Relaxed structures: In0.8125Al0.125Ga0.0625As/In0.625Al0.375As on In0.875Al0.125As(001)

Each layer is strained to the substrate's lattice, and an alloy is one quasirandom cell.

Bulk In0.8125Al0.125Ga0.0625As, strained in its (001) plane (2 Al, 16 As, 1 Ga and 13 In atoms), relaxed in r2SCAN+rVV10:
32
Lattice="8.5334 0 0 0 8.5334 0 0 0 11.9397" pbc="T T T"
Al 4.305 4.302 0.746
In 8.497 4.302 0.75
In 4.305 8.5 0.743
In 8.492 8.494 0.746
As 2.235 4.283 2.12
As 6.299 4.369 2.238
As 2.132 8.528 2.209
As 6.397 8.435 2.329
In 2.151 2.159 3.702
In 6.384 2.155 3.706
In 2.148 6.382 3.7
Al 6.382 6.383 3.701
As 4.368 6.4 5.131
As 8.431 6.388 5.103
As 8.524 2.141 5.223
As 4.277 2.133 5.252
In 4.304 4.307 6.716
In 8.496 4.305 6.71
In 4.302 8.492 6.722
In 8.494 8.491 6.716
As 2.133 4.276 8.181
As 2.14 8.525 8.209
As 6.4 4.364 8.297
As 6.387 8.43 8.325
In 6.381 2.146 9.733
In 2.158 2.15 9.73
In 2.154 6.384 9.725
Ga 6.381 6.379 9.732
As 8.436 6.397 11.108
As 8.527 2.132 11.222
As 4.364 6.301 11.197
As 4.281 2.234 11.311

Bulk In0.625Al0.375As, strained in its (001) plane (In0.625Al0.375As), relaxed in r2SCAN+rVV10:
{"group": "Pm", "cell": {"a": 8.533, "b": 8.533, "c": 11.603, "beta": 90.0}, "sites": [["Al", "1a", 0.5034, 0, 0.5672], ["Al", "1a", 0.504, 0, 0.0577], ["Al", "1a", 0.9961, 0, 0.5663], ["Al", "1b", 0.5037, 0.5, 0.5681], ["Al", "2c", 0.7461, 0.2462, 0.8081], ["As", "1a", 0.2496, 0, 0.6723], ["As", "1a", 0.2629, 0, 0.1773], ["As", "1a", 0.737, 0, 0.1821], ["As", "1a", 0.7496, 0, 0.6871], ["As", "1b", 0.25, 0.5, 0.1873], ["As", "1b", 0.2621, 0.5, 0.6823], ["As", "1b", 0.7364, 0.5, 0.6969], ["As", "1b", 0.7501, 0.5, 0.1923], ["As", "2c", 0.5012, 0.25, 0.4555], ["As", "2c", 0.5121, 0.2372, 0.9349], ["As", "2c", 0.9884, 0.2501, 0.925], ["As", "2c", 0.9993, 0.237, 0.4454], ["In", "1a", 0.9964, 0, 0.0575], ["In", "1b", 0.5038, 0.5, 0.0579], ["In", "1b", 0.995, 0.5, 0.5671], ["In", "1b", 0.9963, 0.5, 0.0577], ["In", "2c", 0.2542, 0.2456, 0.8081], ["In", "2c", 0.2547, 0.2457, 0.3166], ["In", "2c", 0.7457, 0.2456, 0.3179]]}

A superlattice of the two layers (11 Al, 48 As, 1 Ga and 36 In atoms), relaxed in r2SCAN:
96
Lattice="8.5334 0 0 0 8.5334 0 0 0 35.3133" pbc="T T T"
Al 4.274 4.285 0.839
In 8.523 4.282 0.825
In 4.276 8.518 0.822
In 8.52 8.514 0.771
As 2.23 4.257 2.225
As 2.118 0.015 2.292
As 6.303 4.368 2.281
As 6.412 8.433 2.348
In 6.389 2.149 3.741
Al 6.386 6.386 3.735
In 2.147 2.152 3.804
In 2.143 6.386 3.755
As 8.425 6.388 5.147
As 4.374 6.403 5.167
As 4.295 2.13 5.307
As 8.507 2.138 5.285
In 4.31 4.312 6.757
In 8.49 4.309 6.754
In 4.307 8.487 6.765
In 8.487 8.486 6.76
As 2.132 4.277 8.216
As 2.139 8.524 8.239
As 6.402 4.367 8.341
As 6.388 8.428 8.364
In 2.154 2.147 9.76
In 6.387 2.143 9.765
In 2.15 6.389 9.755
Ga 6.385 6.383 9.763
As 8.434 6.41 11.14
As 4.367 6.305 11.209
As 8.528 2.118 11.26
As 4.282 2.23 11.328
Al 4.309 4.305 12.68
In 8.491 4.305 12.697
In 4.309 8.496 12.694
In 8.484 8.489 12.744
As 2.241 4.299 14.03
As 6.291 4.372 14.174
As 2.152 8.515 14.172
As 6.371 8.433 14.316
In 2.181 2.183 15.599
In 6.358 2.177 15.661
In 2.177 6.361 15.651
Al 6.357 6.36 15.664
As 8.438 6.374 17.008
As 0.021 2.153 17.087
As 4.364 6.299 17.143
As 4.25 2.232 17.22
Al 4.274 4.285 18.58
In 8.528 4.286 18.599
In 4.273 8.513 18.604
In 8.527 8.509 18.557
As 2.249 4.292 19.998
As 6.285 4.267 19.996
As 6.413 0 20.108
As 2.122 8.515 20.108
In 2.173 2.171 21.575
In 6.365 2.171 21.569
In 2.174 6.367 21.618
In 6.364 6.363 21.571
As 8.523 2.246 23.056
As 8.513 6.289 23.071
As 4.283 2.133 23.173
As 4.293 6.402 23.189
Al 4.303 0.003 24.479
In 8.485 0.004 24.467
Al 4.301 4.264 24.47
Al 8.495 4.264 24.459
As 2.129 4.267 25.677
As 2.237 0 25.79
As 6.399 4.265 25.858
As 6.283 0.002 25.969
In 2.168 2.17 27.248
Al 6.369 2.165 27.248
In 2.168 6.364 27.249
Al 6.368 6.368 27.25
As 8.432 2.121 28.598
As 8.433 6.412 28.604
As 4.374 2.248 28.706
As 4.372 6.287 28.712
In 4.303 0.004 30.116
Al 4.306 4.264 30.133
In 8.498 4.263 30.111
In 8.493 0.003 30.159
As 2.234 4.254 31.49
As 2.154 0.013 31.623
As 6.301 4.265 31.57
As 6.375 0.003 31.706
In 2.182 2.179 33.13
In 2.181 6.356 33.081
In 6.358 2.18 33.158
In 6.357 6.355 33.151
As 0.001 2.155 34.609
As 0.02 6.374 34.569
As 4.247 6.291 34.713
As 4.272 2.244 34.751
